Relaxed crystal structures

Y12Pd5In (Immm), relaxed in r2SCAN:
{"group": "Immm", "cell": {"a": 9.509, "b": 9.79, "c": 10.245}, "sites": [["Y", "8l", 0, 0.1899, 0.2218], ["Y", "8m", 0.3005, 0, 0.3271], ["Y", "8n", 0.292, 0.1816, 0], ["Pd", "2a", 0, 0, 0], ["Pd", "4g", 0, 0.3512, 0], ["Pd", "4j", 0.5, 0, 0.1341], ["In", "2c", 0.5, 0.5, 0]]}

Y12Cu5In (Immm), relaxed in r2SCAN:
{"group": "Immm", "cell": {"a": 9.519, "b": 9.749, "c": 10.082}, "sites": [["Y", "8l", 0, 0.1917, 0.2235], ["Y", "8m", 0.3024, 0, 0.3225], ["Y", "8n", 0.2859, 0.1806, 0], ["Cu", "2a", 0, 0, 0], ["Cu", "4g", 0, 0.3623, 0], ["Cu", "4j", 0.5, 0, 0.1212], ["In", "2c", 0.5, 0.5, 0]]}

Ca12Ag5In (Immm), relaxed in r2SCAN:
{"group": "Immm", "cell": {"a": 9.849, "b": 10.204, "c": 11.211}, "sites": [["Ca", "8l", 0, 0.1884, 0.2448], ["Ca", "8m", 0.3061, 0, 0.3378], ["Ca", "8n", 0.2849, 0.1801, 0], ["Ag", "2a", 0, 0, 0], ["Ag", "4g", 0, 0.3215, 0], ["Ag", "4j", 0.5, 0, 0.1277], ["In", "2c", 0.5, 0.5, 0]]}

Sc12Cu5In (Immm), relaxed in r2SCAN:
{"group": "Immm", "cell": {"a": 8.877, "b": 8.93, "c": 9.34}, "sites": [["Sc", "8l", 0, 0.2917, 0.3201], ["Sc", "8m", 0.1991, 0, 0.2253], ["Sc", "8n", 0.1825, 0.2825, 0], ["Cu", "2a", 0, 0, 0], ["Cu", "4e", 0.3623, 0, 0], ["Cu", "4j", 0.5, 0, 0.3716], ["In", "2c", 0.5, 0.5, 0]]}

Y12Cu5Sb (Immm), relaxed in r2SCAN:
{"group": "Immm", "cell": {"a": 9.442, "b": 9.7, "c": 10.207}, "sites": [["Y", "8l", 0, 0.192, 0.2216], ["Y", "8m", 0.3074, 0, 0.3198], ["Y", "8n", 0.2821, 0.1783, 0], ["Cu", "2a", 0, 0, 0], ["Cu", "4g", 0, 0.3588, 0], ["Cu", "4j", 0.5, 0, 0.1187], ["Sb", "2c", 0.5, 0.5, 0]]}

Y12Ag5In (Immm), relaxed in r2SCAN:
{"group": "Immm", "cell": {"a": 9.873, "b": 9.858, "c": 10.339}, "sites": [["Y", "8l", 0, 0.1939, 0.2344], ["Y", "8m", 0.2889, 0, 0.3243], ["Y", "8n", 0.2789, 0.1802, 0], ["Ag", "2a", 0, 0, 0], ["Ag", "4g", 0, 0.3552, 0], ["Ag", "4j", 0.5, 0, 0.1322], ["In", "2c", 0.5, 0.5, 0]]}

Y12Cu5In (Immm), relaxed in PBEsol:
{"group": "Immm", "cell": {"a": 9.343, "b": 9.554, "c": 10.002}, "sites": [["Y", "8l", 0, 0.1906, 0.2286], ["Y", "8m", 0.3025, 0, 0.3217], ["Y", "8n", 0.2816, 0.1806, 0], ["Cu", "2a", 0, 0, 0], ["Cu", "4g", 0, 0.3585, 0], ["Cu", "4j", 0.5, 0, 0.1206], ["In", "2c", 0.5, 0.5, 0]]}

Y12Cu5Sb (Immm), relaxed in PBEsol:
{"group": "Immm", "cell": {"a": 9.27, "b": 9.516, "c": 10.117}, "sites": [["Y", "8l", 0, 0.1912, 0.2256], ["Y", "8m", 0.3063, 0, 0.3196], ["Y", "8n", 0.2803, 0.1797, 0], ["Cu", "2a", 0, 0, 0], ["Cu", "4g", 0, 0.3568, 0], ["Cu", "4j", 0.5, 0, 0.119], ["Sb", "2c", 0.5, 0.5, 0]]}
